Relaxed surfaces of TiB (Pnma)

Miller indices refer to the conventional cell with roughly a = 6.1 Å, b = 3.0 Å, c = 4.6 Å. A slab's termination, or an adsorbate's site, needn't be the most stable one. Unless it was free, the lattice is the bulk crystal's, which may come from another functional.

A (210) slab (16 B and 16 Ti atoms), relaxed in RPBE:
32
Lattice="4.5983 0 0 0 8.6945 0 0 0 22.0478" pbc="T T F"
B 4.099 3.976 7.472
B 2.798 8.323 7.472
Ti 2.878 1.944 7.581
Ti 4.019 6.291 7.581
Ti 0.578 0.201 8.009
Ti 1.721 4.548 8.009
B 0.417 2.625 8.178
B 1.882 6.972 8.178
B 4.147 1.762 9.517
B 2.751 6.11 9.517
Ti 4.03 4.133 9.731
Ti 2.867 8.48 9.731
Ti 1.725 2.422 10.138
Ti 0.574 6.769 10.138
B 0.45 0.422 10.345
B 1.849 4.769 10.345
B 2.749 3.939 11.703
B 4.149 8.287 11.703
Ti 4.024 1.939 11.909
Ti 2.873 6.287 11.909
Ti 1.731 0.229 12.317
Ti 0.568 4.576 12.317
B 1.848 2.599 12.531
B 0.451 6.946 12.531
B 2.717 1.737 13.869
B 4.181 6.084 13.869
Ti 2.877 4.161 14.038
Ti 4.02 8.508 14.038
Ti 0.579 2.417 14.467
Ti 1.72 6.765 14.467
B 1.8 0.386 14.576
B 0.499 4.733 14.576

A (210) slab with O added as an adsorbate (32 B, 1 O and 32 Ti atoms), relaxed in RPBE with the first 32 atoms held:
65
Lattice="-9.1966 0 0 -4.5983 -8.6945 0 0 0 22.0478" pbc="T T F"
B -9.696 -4.719 6.222
B -5.098 -4.719 6.222
B -6.398 -0.371 6.222
B -1.8 -0.371 6.222
Ti -10.916 -6.75 6.331
Ti -6.318 -6.75 6.331
Ti -9.776 -2.403 6.331
Ti -5.178 -2.403 6.331
Ti -13.217 -8.494 6.759
Ti -8.619 -8.494 6.759
Ti -7.475 -4.147 6.759
Ti -2.877 -4.147 6.759
B -8.779 -6.07 6.928
B -4.181 -6.07 6.928
B -7.315 -1.723 6.928
B -2.717 -1.723 6.928
B -9.648 -6.932 8.267
B -5.05 -6.932 8.267
B -6.446 -2.585 8.267
B -1.848 -2.585 8.267
Ti -9.764 -4.562 8.481
Ti -5.166 -4.562 8.481
Ti -6.33 -0.214 8.481
Ti -1.731 -0.214 8.481
Ti -12.07 -6.272 8.888
Ti -7.471 -6.272 8.888
Ti -8.623 -1.925 8.888
Ti -4.024 -1.925 8.888
B -13.345 -8.272 9.095
B -8.747 -8.272 9.095
B -7.347 -3.925 9.095
B -2.749 -3.925 9.095
B -5.049 -0.408 10.45
B -0.452 -0.409 10.449
B -11.039 -4.752 10.458
B -6.447 -4.757 10.452
Ti -1.729 -2.394 10.636
Ti -5.169 -6.755 10.656
Ti -9.765 -6.748 10.659
Ti -6.322 -2.411 10.662
Ti -12.064 -8.471 11.055
Ti -7.465 -8.462 11.063
Ti -8.624 -4.116 11.096
Ti -4.029 -4.123 11.06
B -11.946 -6.093 11.278
B -7.344 -6.098 11.278
B -8.747 -1.758 11.289
B -4.139 -1.751 11.276
B -11.088 -6.977 12.585
B -6.478 -6.956 12.619
B -9.645 -2.57 12.625
B -4.998 -2.613 12.611
Ti -6.289 -4.535 12.768
Ti -5.175 -0.192 12.78
Ti -0.582 -0.187 12.788
Ti -10.924 -4.562 12.873
Ti -8.633 -6.306 13.214
Ti -4.023 -6.292 13.206
Ti -7.46 -1.894 13.207
Ti -2.864 -1.922 13.207
B -11.969 -8.307 13.329
B -7.392 -8.311 13.329
B -4.075 -3.974 13.312
B -8.724 -3.887 13.451
O -9.446 -4.823 14.284
